Relaxed structures from a DFT study of Ru(acac) adsorbed on Ru(10-11)

They can include metastable forms and reference structures, such as a clean host or a free molecule. Learned potentials proposed many of the starting structures, and made any amorphous part.

A slab (C5H7O2Ru57), relaxed in rev-vdW-DF2 with the first 28 atoms held:
71
Lattice="9.7555 0 0 -4.8777 9.4871 0 0 0 25" pbc="T T F"
Ru 3.493 0 6
Ru 8.371 1.355 6
Ru 3.493 2.711 6
Ru -1.385 4.066 6
Ru 3.493 5.421 6
Ru -1.385 6.777 6
Ru 3.493 8.132 6
Ru 0.866 0 6.343
Ru 5.743 1.355 6.343
Ru 0.866 2.711 6.343
Ru 5.744 4.066 6.343
Ru 0.866 5.421 6.343
Ru 5.744 6.777 6.343
Ru 0.866 8.132 6.343
Ru 7.241 0 8.058
Ru 2.363 1.355 8.058
Ru 7.241 2.711 8.058
Ru 2.363 4.066 8.058
Ru -2.515 5.421 8.058
Ru 2.363 6.777 8.058
Ru -2.515 8.132 8.058
Ru 4.614 0 8.401
Ru -0.264 1.355 8.401
Ru 4.614 2.711 8.401
Ru -0.264 4.066 8.401
Ru 4.614 5.421 8.401
Ru -0.264 6.777 8.401
Ru 4.614 8.132 8.401
Ru 1.216 0.008 10.149
Ru 1.232 2.718 10.098
Ru 1.232 8.142 10.121
Ru 6.089 1.375 10.156
Ru 6.102 4.064 10.166
Ru 1.25 5.428 10.16
Ru 6.102 6.772 10.156
Ru 8.339 0.015 10.485
Ru 3.466 1.371 10.499
Ru 8.347 2.716 10.473
Ru 3.476 4.059 10.489
Ru -1.39 5.427 10.485
Ru 3.473 6.79 10.48
Ru -1.406 8.136 10.469
Ru 0.151 1.362 12.133
Ru 5.033 5.449 12.121
Ru 4.994 8.143 12.141
Ru 0.127 9.475 12.133
Ru 4.999 2.724 12.227
Ru 0.118 4.089 12.169
Ru 0.134 6.774 12.172
Ru 7.219 1.347 12.421
Ru 2.329 8.158 12.412
Ru -2.553 9.465 12.417
Ru 2.315 2.655 12.465
Ru 7.281 4 12.494
Ru -2.506 6.846 12.49
Ru 2.426 5.448 12.625
O 3.738 3.152 13.929
Ru -1.065 5.477 13.937
C 3.541 4.487 14.314
H 1.512 3.839 14.703
C 2.154 4.731 14.689
H 5.659 4.746 14.695
C 4.69 4.997 15.159
C 1.513 5.882 15.225
H 3.114 7.357 15.19
H 4.66 6.08 15.314
O 0.226 5.813 15.449
H 1.486 7.981 15.599
C 2.177 7.136 15.715
H 4.647 4.491 16.14
H 2.397 7.022 16.791

A slab (C5H7O2Ru57), relaxed in rev-vdW-DF2 with the first 28 atoms held:
71
Lattice="9.7555 0 0 -4.8777 9.4871 0 0 0 25" pbc="T T F"
Ru 3.493 0 6
Ru 8.371 1.355 6
Ru 3.493 2.711 6
Ru -1.385 4.066 6
Ru 3.493 5.421 6
Ru -1.385 6.777 6
Ru 3.493 8.132 6
Ru 0.866 0 6.343
Ru 5.743 1.355 6.343
Ru 0.866 2.711 6.343
Ru 5.744 4.066 6.343
Ru 0.866 5.421 6.343
Ru 5.744 6.777 6.343
Ru 0.866 8.132 6.343
Ru 7.241 0 8.058
Ru 2.363 1.355 8.058
Ru 7.241 2.711 8.058
Ru 2.363 4.066 8.058
Ru -2.515 5.421 8.058
Ru 2.363 6.777 8.058
Ru -2.515 8.132 8.058
Ru 4.614 0 8.401
Ru -0.264 1.355 8.401
Ru 4.614 2.711 8.401
Ru -0.264 4.066 8.401
Ru 4.614 5.421 8.401
Ru -0.264 6.777 8.401
Ru 4.614 8.132 8.401
Ru 6.097 1.362 10.148
Ru 1.244 2.71 10.147
Ru 6.114 4.079 10.136
Ru 1.225 8.139 10.13
Ru 1.21 0.009 10.153
Ru 1.228 5.423 10.185
Ru 6.085 6.777 10.153
Ru 3.483 4.082 10.449
Ru 8.366 0.02 10.506
Ru 3.468 1.353 10.473
Ru 8.361 2.704 10.484
Ru -1.391 5.424 10.481
Ru 3.46 6.783 10.504
Ru -1.412 8.143 10.471
Ru 4.992 0 12.134
Ru 5.029 2.721 12.127
Ru 5.017 5.414 12.132
Ru 0.12 1.382 12.198
Ru 0.087 4.041 12.185
Ru 0.111 6.794 12.172
Ru 4.995 8.126 12.16
Ru 7.19 1.347 12.421
Ru 2.316 8.153 12.421
Ru -2.534 9.467 12.414
Ru 2.441 2.694 12.463
Ru 7.221 4.014 12.482
Ru -2.53 6.856 12.494
Ru 2.364 5.448 12.555
O 0.216 2.744 13.954
Ru -1.181 5.481 13.95
C 1.534 2.722 14.365
C 2.288 3.978 14.472
C 1.729 5.317 14.697
H 1.495 0.642 14.933
H 3.292 3.842 14.888
O 0.427 5.447 15.036
H 3.663 6.226 15.151
C 1.86 1.608 15.328
H 2.257 7.332 15.265
C 2.608 6.303 15.447
H 2.941 1.538 15.508
H 1.349 1.791 16.291
H 2.524 6.104 16.532

A slab (C5H7O2Ru57), relaxed in rev-vdW-DF2 with the first 28 atoms held:
71
Lattice="9.7555 0 0 -4.8777 9.4871 0 0 0 25" pbc="T T F"
Ru 3.493 0 6
Ru 8.371 1.355 6
Ru 3.493 2.711 6
Ru -1.385 4.066 6
Ru 3.493 5.421 6
Ru -1.385 6.777 6
Ru 3.493 8.132 6
Ru 0.866 0 6.343
Ru 5.743 1.355 6.343
Ru 0.866 2.711 6.343
Ru 5.744 4.066 6.343
Ru 0.866 5.421 6.343
Ru 5.744 6.777 6.343
Ru 0.866 8.132 6.343
Ru 7.241 0 8.058
Ru 2.363 1.355 8.058
Ru 7.241 2.711 8.058
Ru 2.363 4.066 8.058
Ru -2.515 5.421 8.058
Ru 2.363 6.777 8.058
Ru -2.515 8.132 8.058
Ru 4.614 0 8.401
Ru -0.264 1.355 8.401
Ru 4.614 2.711 8.401
Ru -0.264 4.066 8.401
Ru 4.614 5.421 8.401
Ru -0.264 6.777 8.401
Ru 4.614 8.132 8.401
Ru 1.215 0.004 10.141
Ru 6.11 1.36 10.121
Ru 6.113 6.78 10.097
Ru 1.211 8.132 10.147
Ru 1.221 2.721 10.152
Ru 6.117 4.076 10.168
Ru 1.217 5.436 10.165
Ru 3.488 1.357 10.467
Ru -1.39 2.731 10.508
Ru 3.483 4.071 10.476
Ru -1.387 5.417 10.49
Ru 3.477 6.78 10.476
Ru -1.407 8.136 10.484
Ru 3.46 9.485 10.48
Ru 5.007 0.021 12.138
Ru 0.117 1.332 12.134
Ru 5.024 8.132 12.135
Ru 5.005 2.736 12.189
Ru 0.189 4.066 12.204
Ru 5.004 5.408 12.178
Ru 0.111 6.809 12.174
Ru 2.337 0.005 12.408
Ru 7.198 1.347 12.409
Ru 2.393 2.564 12.448
Ru 2.344 8.158 12.41
Ru 2.423 5.537 12.5
Ru -2.604 6.805 12.48
Ru 7.268 4.052 12.566
O -1.158 6.348 13.902
Ru 3.548 4.014 13.957
C -1.122 4.975 14.152
H 6.614 3.946 14.374
C 0.277 4.561 14.374
H 0.93 5.453 14.436
H -0.746 2.033 15.031
C -2.279 4.464 14.965
C 0.862 3.484 15.113
O 2.122 3.552 15.392
H 6.957 5.31 15.438
C 0.126 2.293 15.65
H 0.805 1.431 15.692
H 7.769 3.708 15.7
H -0.214 2.508 16.678

A slab (C5H7O2Ru57), relaxed in rev-vdW-DF2 with the first 28 atoms held:
71
Lattice="9.7555 0 0 -4.8777 9.4871 0 0 0 25" pbc="T T F"
Ru 3.493 0 6
Ru 8.371 1.355 6
Ru 3.493 2.711 6
Ru -1.385 4.066 6
Ru 3.493 5.421 6
Ru -1.385 6.777 6
Ru 3.493 8.132 6
Ru 0.866 0 6.343
Ru 5.743 1.355 6.343
Ru 0.866 2.711 6.343
Ru 5.744 4.066 6.343
Ru 0.866 5.421 6.343
Ru 5.744 6.777 6.343
Ru 0.866 8.132 6.343
Ru 7.241 0 8.058
Ru 2.363 1.355 8.058
Ru 7.241 2.711 8.058
Ru 2.363 4.066 8.058
Ru -2.515 5.421 8.058
Ru 2.363 6.777 8.058
Ru -2.515 8.132 8.058
Ru 4.614 0 8.401
Ru -0.264 1.355 8.401
Ru 4.614 2.711 8.401
Ru -0.264 4.066 8.401
Ru 4.614 5.421 8.401
Ru -0.264 6.777 8.401
Ru 4.614 8.132 8.401
Ru 1.229 0.005 10.125
Ru 1.246 2.715 10.138
Ru 6.107 4.07 10.139
Ru 1.235 5.441 10.136
Ru 1.215 8.141 10.147
Ru 6.108 1.37 10.157
Ru 6.082 6.776 10.153
Ru 8.349 0.006 10.487
Ru 3.459 1.368 10.488
Ru -1.385 2.706 10.482
Ru 3.463 4.075 10.505
Ru -1.397 5.436 10.458
Ru 3.458 6.774 10.508
Ru -1.408 8.142 10.482
Ru 5 0.018 12.144
Ru 5.054 2.701 12.119
Ru 0.122 4.075 12.113
Ru 5.025 5.422 12.148
Ru 0.112 6.796 12.127
Ru 4.997 8.131 12.145
Ru 0.138 1.37 12.208
Ru -2.545 6.786 12.413
Ru 2.326 8.163 12.418
Ru -2.552 9.46 12.418
Ru 7.261 1.295 12.503
Ru 2.429 2.7 12.519
Ru 7.262 4.111 12.493
Ru 2.358 5.464 12.587
Ru -0.975 2.836 13.925
O 2.523 3.059 14.481
C 2.833 4.349 14.618
H 4.97 4.021 14.702
C 1.803 5.348 14.798
H 2.161 6.34 15.095
C 4.195 4.613 15.217
C 0.442 5.107 15.2
H 4.47 5.676 15.182
H -1.431 6.145 15.333
H -0.005 7.234 15.261
O -0.073 3.941 15.362
C -0.386 6.28 15.648
H 4.171 4.283 16.272
H -0.373 6.309 16.752
